Relaxed structures: Fm-3m SrF2(110) on F-43m CdTe(110)

4 cells of SrF2(110) on 3 of CdTe(110), with [1-10] along [1-1-2]; the film is strained by −2.1% and −2.1% in the plane and +1.9% along its normal. The learned potential PET-MAD placed the film on the substrate, for up to three pairs of terminations. DFT then relaxed up to 6 Å on each side of the interface, with the rest of the substrate held and the rest of the film rigid, and the same atoms of each slab alone.

The interface (30 Cd, 72 F, 36 Sr and 30 Te atoms), relaxed in r2SCAN+rVV10:
168
Lattice="4.6152 6.5269 0 -9.2304 6.5269 0 0 0 53.76" pbc="T T F"
Te -4.618 5.041 6.551
Te -0.002 5.041 6.551
Te -4.618 11.568 6.551
Cd -2.311 3.733 7.357
Cd 2.304 3.733 7.357
Cd -2.311 10.26 7.357
Cd -4.616 6.459 8.971
Cd -0.001 6.459 8.971
Cd -4.616 12.986 8.971
Te -6.926 8.105 9.099
Te -2.31 8.105 9.099
Te 2.305 8.106 9.099
Cd -2.308 3.264 11.361
Cd 2.308 3.264 11.361
Te -4.615 4.895 11.361
Te 0 4.895 11.361
Cd -2.308 9.79 11.361
Te -4.615 11.422 11.361
Cd 0 0 13.669
Te -2.308 1.632 13.669
Cd -4.615 6.527 13.669
Cd 0 6.527 13.669
Te -6.923 8.159 13.669
Te -2.308 8.159 13.669
Cd -2.308 3.264 15.977
Cd 2.308 3.264 15.977
Te -4.615 4.895 15.977
Te 0 4.895 15.977
Cd -2.308 9.79 15.977
Te -4.615 11.422 15.977
Cd 0 0 18.284
Te -2.308 1.632 18.284
Cd -4.615 6.527 18.284
Cd 0 6.527 18.284
Te -6.923 8.159 18.284
Te -2.308 8.159 18.284
Cd -2.308 3.264 20.592
Cd 2.308 3.263 20.592
Te -4.615 4.895 20.592
Te 0 4.895 20.592
Cd -2.308 9.79 20.592
Te -4.615 11.422 20.592
Cd 0 0 22.899
Te -2.308 1.632 22.899
Cd -4.615 6.527 22.899
Cd 0 6.527 22.899
Te -6.923 8.159 22.899
Te -2.308 8.159 22.899
Cd -2.287 3.219 25.231
Te -4.612 4.841 25.163
Te 0.02 4.856 25.156
Cd -6.855 9.787 25.195
Te -4.588 11.46 25.25
Cd -2.338 9.739 25.294
Cd -0.021 7.061 26.801
Cd -4.56 6.955 26.959
Cd -0.019 0.209 27.431
Te -2.322 1.801 27.615
Te -6.886 8.319 27.559
Te -2.296 8.324 27.746
F -4.526 12.341 29.449
F -4.805 7.579 30.508
Sr -4.78 10.004 30.532
F -0.181 4.387 30.601
F -2.439 5.939 30.619
Sr -7.077 6.794 30.645
Sr -2.467 3.526 30.691
Sr -0.185 6.814 30.719
F -0.12 9.225 30.656
F -2.585 10.944 30.733
F 2.149 7.567 30.751
F -7.013 9.188 30.8
F -5.844 11.006 32.528
Sr 0.97 3.557 32.604
Sr -3.659 6.807 32.575
F -8.343 7.509 32.589
F -3.715 9.251 32.631
Sr -1.355 10.076 32.615
F -1.352 2.777 32.724
F -3.639 4.35 32.682
F -5.978 6.037 32.682
F 0.909 5.998 32.743
F -1.339 7.617 32.688
Sr 3.185 6.866 32.77
F -2.557 6.035 34.737
Sr -7.129 6.821 34.733
F -4.81 7.632 34.729
F -7.146 9.29 34.681
F -0.238 9.291 34.746
Sr -4.816 10.084 34.707
F -2.507 10.892 34.721
Sr -2.53 3.591 34.761
F -0.193 4.365 34.754
Sr -0.245 6.828 34.771
F 2.085 7.651 34.774
F -4.854 12.55 34.769
F -1.393 2.766 36.812
Sr 0.932 3.568 36.813
F -3.666 4.373 36.812
F -6.008 6.029 36.812
F 0.915 6.029 36.812
Sr -3.684 6.832 36.813
Sr 3.239 6.832 36.813
F -8.281 7.636 36.812
F -1.358 7.636 36.812
F -3.701 9.293 36.812
Sr -1.376 10.095 36.813
F -5.973 10.9 36.812
Sr -2.53 3.568 38.892
F -0.204 4.373 38.892
F -2.547 6.029 38.892
Sr -7.145 6.832 38.892
Sr -0.222 6.832 38.892
F -4.82 7.636 38.892
F 2.103 7.636 38.892
F -7.162 9.293 38.892
F -0.239 9.293 38.892
Sr -4.837 10.095 38.892
F -2.512 10.9 38.892
F -4.854 12.556 38.892
F -1.393 2.766 40.972
Sr 0.932 3.568 40.972
F -3.666 4.373 40.971
F -6.008 6.029 40.972
F 0.915 6.029 40.972
Sr -3.684 6.832 40.972
Sr 3.239 6.832 40.972
F -8.281 7.636 40.971
F -1.358 7.636 40.971
F -3.701 9.293 40.972
Sr -1.376 10.095 40.972
F -5.973 10.9 40.971
Sr -2.529 3.568 43.032
Sr -7.144 6.832 43.032
Sr -0.221 6.832 43.032
Sr -4.837 10.095 43.032
F -0.198 4.368 43.062
F -2.547 6.031 43.062
F -4.813 7.631 43.062
F 2.11 7.631 43.062
F -7.163 9.294 43.062
F -0.24 9.294 43.062
F -2.505 10.895 43.062
F -4.855 12.557 43.062
F -1.392 2.765 45.107
F -3.664 4.371 45.108
F -6.007 6.029 45.107
F 0.916 6.029 45.107
F -8.28 7.634 45.108
F -1.357 7.634 45.108
F -3.7 9.292 45.107
F -5.972 10.898 45.108
Sr 0.932 3.567 45.186
Sr -3.683 6.83 45.186
Sr 3.239 6.83 45.186
Sr -1.376 10.094 45.186
Sr -2.528 3.566 47.067
Sr -7.143 6.829 47.067
Sr -0.221 6.829 47.067
Sr -4.836 10.093 47.067
F -0.257 4.408 47.199
F -2.484 5.984 47.197
F -4.872 7.672 47.199
F 2.051 7.672 47.199
F -7.099 9.248 47.197
F -0.176 9.248 47.197
F -2.565 10.935 47.199
F -4.791 12.511 47.197

The strained slab of Fm-3m SrF2(110) alone (72 F and 36 Sr atoms), relaxed in r2SCAN+rVV10:
108
Lattice="4.6152 6.5269 0 -9.2304 6.5269 0 0 0 30.24" pbc="T T F"
F -0.258 4.416 6.812
F -2.486 5.993 6.816
F -4.873 7.679 6.813
F 2.049 7.68 6.812
F -7.099 9.255 6.816
F -0.178 9.256 6.816
F -2.564 10.942 6.813
F -4.791 12.518 6.816
Sr -2.529 3.574 6.948
Sr -7.143 6.836 6.948
Sr -0.222 6.837 6.948
Sr -4.835 10.099 6.948
Sr 0.931 3.574 8.823
Sr -3.684 6.838 8.825
Sr 3.239 6.838 8.821
Sr -1.376 10.101 8.825
F -1.392 2.772 8.905
F -3.665 4.378 8.905
F -6.007 6.035 8.906
F 0.917 6.035 8.905
F -8.28 7.641 8.904
F -1.357 7.642 8.905
F -3.698 9.299 8.906
F -5.972 10.905 8.904
Sr -2.53 3.575 10.982
F -0.2 4.376 10.952
F -2.55 6.039 10.953
Sr -7.146 6.839 10.982
Sr -0.223 6.839 10.982
F -4.816 7.64 10.953
F 2.106 7.641 10.953
F -7.165 9.303 10.953
F -0.242 9.303 10.953
Sr -4.839 10.103 10.982
F -2.509 10.904 10.953
F -4.857 12.566 10.953
F -1.394 2.774 13.041
Sr 0.93 3.577 13.042
F -3.667 4.381 13.041
F -6.01 6.037 13.041
F 0.913 6.037 13.041
Sr -3.685 6.84 13.042
Sr 3.238 6.84 13.042
F -8.283 7.644 13.041
F -1.36 7.644 13.041
F -3.702 9.301 13.041
Sr -1.378 10.103 13.042
F -5.975 10.908 13.041
Sr -2.531 3.577 15.122
F -0.206 4.381 15.121
F -2.548 6.037 15.121
Sr -7.147 6.84 15.122
Sr -0.224 6.84 15.122
F -4.821 7.644 15.121
F 2.102 7.644 15.121
F -7.163 9.301 15.121
F -0.241 9.301 15.121
Sr -4.839 10.103 15.122
F -2.514 10.908 15.121
F -4.856 12.564 15.121
F -1.394 2.774 17.201
Sr 0.93 3.577 17.201
F -3.667 4.381 17.2
F -6.01 6.037 17.201
F 0.913 6.037 17.201
Sr -3.685 6.84 17.201
Sr 3.238 6.84 17.201
F -8.283 7.644 17.2
F -1.36 7.644 17.2
F -3.702 9.301 17.201
Sr -1.378 10.103 17.201
F -5.975 10.908 17.2
Sr -2.53 3.576 19.261
F -0.199 4.376 19.291
F -2.549 6.039 19.291
Sr -7.146 6.84 19.261
Sr -0.223 6.84 19.261
F -4.814 7.639 19.291
F 2.108 7.639 19.291
F -7.164 9.302 19.291
F -0.241 9.302 19.291
Sr -4.838 10.103 19.261
F -2.507 10.903 19.291
F -4.856 12.566 19.291
F -1.393 2.774 21.336
F -3.666 4.379 21.337
F -6.009 6.037 21.336
F 0.914 6.037 21.336
F -8.281 7.642 21.337
F -1.358 7.642 21.337
F -3.701 9.301 21.336
F -5.974 10.906 21.337
Sr 0.93 3.575 21.415
Sr -3.685 6.838 21.415
Sr 3.238 6.838 21.415
Sr -1.377 10.102 21.415
Sr -2.53 3.574 23.296
Sr -7.145 6.837 23.296
Sr -0.222 6.837 23.296
Sr -4.837 10.101 23.296
F -0.258 4.416 23.428
F -2.485 5.992 23.427
F -4.874 7.68 23.428
F 2.049 7.68 23.428
F -7.1 9.256 23.427
F -0.178 9.256 23.427
F -2.566 10.943 23.428
F -4.793 12.519 23.427
